Relaxed structures from a DFT study of the ligand transfer Cl* + HI → I* + HCl, which hands I to a top Ni atom (originally bonded to 5 Cl) on NiCl2(10-14)

They can include metastable forms and reference structures, such as a clean host or a free molecule. Learned potentials proposed many of the starting structures, and made any amorphous part.

A slab (Cl48HINi24, net moment 48 μB), relaxed in r2SCAN+rVV10 with the first 18 atoms held:
74
Lattice="12.4831 0 0 -4.6805 11.5724 0 0 0 25" pbc="T T F"
Cl 9.55 1.821 6
Cl 6.689 3.749 6
Cl 3.828 5.678 6
Cl 0.968 7.607 6
Cl -1.893 9.536 6
Cl 7.73 11.464 6
Cl 4.924 1.132 6.312
Cl 2.064 3.06 6.312
Cl -0.797 4.989 6.312
Cl 8.825 6.918 6.312
Cl 5.965 8.847 6.312
Cl 3.104 10.775 6.312
Ni 7.295 1.563 6.384
Ni 4.435 3.492 6.384
Ni 1.574 5.42 6.384
Ni -1.287 7.349 6.384
Ni 8.336 9.278 6.384
Ni 5.475 11.207 6.384
Ni 4.866 1.043 8.719
Cl 7.224 1.455 8.703
Ni 2 2.969 8.718
Cl 4.361 3.382 8.701
Ni -0.859 4.898 8.723
Cl 1.5 5.31 8.701
Ni 8.765 6.825 8.718
Cl -1.361 7.239 8.701
Ni 5.905 8.759 8.719
Cl 8.262 9.168 8.7
Ni 3.046 10.688 8.72
Cl 5.402 11.1 8.703
Cl 2.516 0.641 8.751
Cl -0.353 2.571 8.761
Cl 9.277 4.495 8.762
Cl 6.413 6.43 8.751
Cl 3.554 8.359 8.755
Cl 0.695 10.286 8.754
Ni 2.473 0.576 11.141
Cl 4.82 0.975 11.11
Cl 1.963 2.904 11.105
Cl -0.898 4.838 11.115
Ni 6.369 6.366 11.14
Cl 8.717 6.767 11.105
Ni 3.509 8.294 11.144
Cl 5.859 8.691 11.11
Ni 0.652 10.22 11.143
Cl 2.998 10.619 11.111
Cl 0.122 0.163 11.16
Ni -0.395 2.506 11.154
Cl 6.869 4.031 11.161
Ni 9.233 4.432 11.155
Cl 4.008 5.953 11.166
Cl 1.15 7.877 11.171
Cl -1.704 9.805 11.167
Cl 9.741 2.103 11.25
Ni 0.051 0.056 13.475
Cl -0.391 2.425 13.55
Ni 6.795 3.924 13.474
Cl 9.158 4.404 13.549
Ni 3.938 5.848 13.483
Ni 1.08 7.774 13.486
Ni -1.775 9.7 13.483
Cl 2.422 0.483 13.555
Cl 6.302 6.285 13.555
Cl 3.449 8.206 13.557
Cl 0.594 10.131 13.558
Ni 9.699 2.043 13.656
Cl 7.389 1.739 13.83
Cl 5.607 11.36 13.828
Cl 4.54 3.664 13.87
Cl 1.684 5.588 13.886
Cl -1.172 7.513 13.887
Cl 8.455 9.441 13.87
I 9.897 2.345 16.523
H 10.828 3.668 16.475

A slab (Cl47INi24, net moment 48 μB), relaxed in r2SCAN+rVV10 with the first 18 atoms held:
72
Lattice="12.4831 0 0 -4.6805 11.5724 0 0 0 25" pbc="T T F"
Cl 9.55 1.821 6
Cl 6.689 3.749 6
Cl 3.828 5.678 6
Cl 0.968 7.607 6
Cl -1.893 9.536 6
Cl 7.73 11.464 6
Cl 4.924 1.132 6.312
Cl 2.064 3.06 6.312
Cl -0.797 4.989 6.312
Cl 8.825 6.918 6.312
Cl 5.965 8.847 6.312
Cl 3.104 10.775 6.312
Ni 7.295 1.563 6.384
Ni 4.435 3.492 6.384
Ni 1.574 5.42 6.384
Ni -1.287 7.349 6.384
Ni 8.336 9.278 6.384
Ni 5.475 11.207 6.384
Cl 2.516 0.643 8.746
Ni 4.867 1.046 8.717
Cl 7.225 1.46 8.703
Ni 2.003 2.97 8.718
Cl 4.363 3.385 8.702
Ni -0.855 4.901 8.723
Cl 1.504 5.311 8.7
Ni 8.765 6.831 8.722
Cl -1.357 7.242 8.702
Cl 3.554 8.36 8.747
Ni 5.904 8.757 8.719
Cl 8.261 9.171 8.701
Cl 0.695 10.29 8.75
Ni 3.046 10.691 8.715
Cl 5.404 11.1 8.702
Cl -0.349 2.573 8.763
Cl 9.278 4.504 8.78
Cl 6.416 6.427 8.764
Cl 0.116 0.15 11.149
Ni 2.472 0.571 11.136
Cl 4.818 0.982 11.104
Cl 1.961 2.896 11.108
Cl -0.875 4.839 11.114
Cl 3.996 5.949 11.149
Cl 8.716 6.789 11.114
Ni 3.503 8.292 11.135
Cl 5.85 8.69 11.109
Ni 0.654 10.228 11.138
Cl 3.004 10.622 11.102
Cl 9.741 2.128 11.218
Ni -0.385 2.496 11.157
Cl 6.903 4.042 11.219
Ni 9.257 4.472 11.183
Ni 6.359 6.365 11.157
Cl 1.146 7.885 11.159
Cl -1.702 9.806 11.16
Ni 0.05 0.008 13.468
Cl 2.417 0.475 13.548
Ni 9.673 1.907 13.532
Ni 6.722 3.895 13.531
Ni 3.89 5.834 13.466
Ni 1.086 7.795 13.479
Cl 3.434 8.207 13.545
Ni -1.763 9.715 13.477
Cl 0.608 10.156 13.542
Cl -0.403 2.337 13.565
Cl 6.219 6.289 13.563
Cl 7.379 1.686 13.803
Cl 4.467 3.632 13.842
Cl 5.595 11.29 13.84
Cl 1.645 5.592 13.857
Cl -1.15 7.548 13.901
Cl 8.467 9.408 13.857
I 9.29 4.521 13.955

A slab (Cl48HINi24, net moment 48 μB), relaxed in r2SCAN+rVV10 with the first 18 atoms held:
74
Lattice="12.4831 0 0 -4.6805 11.5724 0 0 0 25" pbc="T T F"
Cl 9.55 1.821 6
Cl 6.689 3.749 6
Cl 3.828 5.678 6
Cl 0.968 7.607 6
Cl -1.893 9.536 6
Cl 7.73 11.464 6
Cl 4.924 1.132 6.312
Cl 2.064 3.06 6.312
Cl -0.797 4.989 6.312
Cl 8.825 6.918 6.312
Cl 5.965 8.847 6.312
Cl 3.104 10.775 6.312
Ni 7.295 1.563 6.384
Ni 4.435 3.492 6.384
Ni 1.574 5.42 6.384
Ni -1.287 7.349 6.384
Ni 8.336 9.278 6.384
Ni 5.475 11.207 6.384
Ni 4.867 1.047 8.72
Cl 7.226 1.458 8.703
Ni 2.007 2.973 8.716
Cl 4.366 3.386 8.702
Ni -0.856 4.903 8.716
Cl 1.504 5.316 8.702
Ni 8.767 6.832 8.718
Cl -1.358 7.244 8.702
Ni 5.906 8.762 8.719
Cl 8.265 9.173 8.702
Ni 3.048 10.69 8.72
Cl 5.404 11.103 8.703
Cl 2.519 0.643 8.756
Cl -0.345 2.573 8.753
Cl 9.277 4.503 8.754
Cl 6.416 6.432 8.757
Cl 3.555 8.36 8.759
Cl 0.698 10.29 8.758
Ni 2.472 0.578 11.145
Cl 4.824 0.978 11.112
Ni -0.39 2.503 11.138
Cl 1.963 2.906 11.105
Ni 9.231 4.436 11.142
Cl -0.899 4.836 11.106
Ni 6.371 6.366 11.147
Cl 8.72 6.768 11.108
Ni 3.511 8.294 11.148
Cl 5.86 8.694 11.112
Ni 0.652 10.222 11.147
Cl 3 10.622 11.115
Cl 0.118 0.161 11.165
Cl 9.733 2.097 11.18
Cl 6.871 4.027 11.171
Cl 4.01 5.953 11.171
Cl 1.154 7.88 11.17
Cl -1.705 9.809 11.17
Ni 0.048 0.068 13.484
Ni 9.683 2.019 13.509
Cl -0.425 2.432 13.531
Ni 6.815 3.932 13.492
Cl 9.182 4.376 13.537
Ni 3.949 5.848 13.488
Ni 1.081 7.782 13.487
Ni -1.777 9.708 13.488
Cl 2.42 0.495 13.552
Cl 6.315 6.29 13.554
Cl 3.45 8.202 13.56
Cl 0.594 10.137 13.557
Cl 7.428 1.755 13.893
Cl 4.557 3.67 13.88
Cl 1.679 5.586 13.868
Cl -1.169 7.518 13.879
Cl 8.454 9.451 13.866
Cl 5.602 11.4 13.891
H -0.341 4.766 15.595
I -1.203 4.262 16.869

A slab (Cl47INi24, net moment 48 μB), relaxed in r2SCAN+rVV10 with the first 18 atoms held:
72
Lattice="12.4831 0 0 -4.6805 11.5724 0 0 0 25" pbc="T T F"
Cl 9.55 1.821 6
Cl 6.689 3.749 6
Cl 3.828 5.678 6
Cl 0.968 7.607 6
Cl -1.893 9.536 6
Cl 7.73 11.464 6
Cl 4.924 1.132 6.312
Cl 2.064 3.06 6.312
Cl -0.797 4.989 6.312
Cl 8.825 6.918 6.312
Cl 5.965 8.847 6.312
Cl 3.104 10.775 6.312
Ni 7.295 1.563 6.384
Ni 4.435 3.492 6.384
Ni 1.574 5.42 6.384
Ni -1.287 7.349 6.384
Ni 8.336 9.278 6.384
Ni 5.475 11.207 6.384
Ni 4.863 1.041 8.718
Cl 7.224 1.456 8.702
Ni 2.004 2.971 8.723
Cl 4.362 3.382 8.7
Ni -0.858 4.902 8.723
Cl 1.501 5.312 8.702
Cl 6.415 6.43 8.749
Ni 8.765 6.828 8.719
Cl -1.361 7.241 8.7
Cl 3.557 8.361 8.746
Ni 5.907 8.761 8.715
Cl 8.264 9.171 8.702
Cl 0.697 10.286 8.746
Ni 3.046 10.689 8.717
Cl 5.405 11.103 8.702
Cl 2.51 0.643 8.763
Cl -0.345 2.575 8.779
Cl 9.278 4.498 8.764
Cl 4.822 0.968 11.107
Cl 1.982 2.909 11.115
Cl -0.907 4.858 11.116
Ni 6.365 6.362 11.136
Cl 8.713 6.761 11.109
Ni 3.515 8.298 11.137
Cl 5.862 8.695 11.101
Cl -1.706 9.793 11.148
Ni 0.652 10.214 11.135
Cl 3.001 10.622 11.103
Cl 0.115 0.201 11.218
Ni 2.475 0.567 11.157
Cl 9.763 2.113 11.222
Ni -0.367 2.543 11.184
Cl 6.86 4.018 11.152
Ni 9.22 4.437 11.159
Cl 4.007 5.958 11.158
Cl 1.161 7.876 11.159
Ni 9.585 1.97 13.537
Ni 6.752 3.905 13.467
Ni 3.949 5.867 13.481
Cl 6.294 6.28 13.543
Ni 1.097 7.787 13.477
Cl 3.467 8.226 13.543
Ni -1.772 9.648 13.465
Cl 0.598 10.117 13.545
Ni -4.63 11.55 13.533
Cl 2.455 0.407 13.565
Cl 9.083 4.362 13.568
Cl 8.451 9.36 13.839
Cl 5.559 11.332 13.799
Cl 7.334 1.707 13.867
Cl 4.504 3.666 13.854
Cl 1.712 5.62 13.899
Cl -1.155 7.476 13.857
I -0.331 2.591 13.959
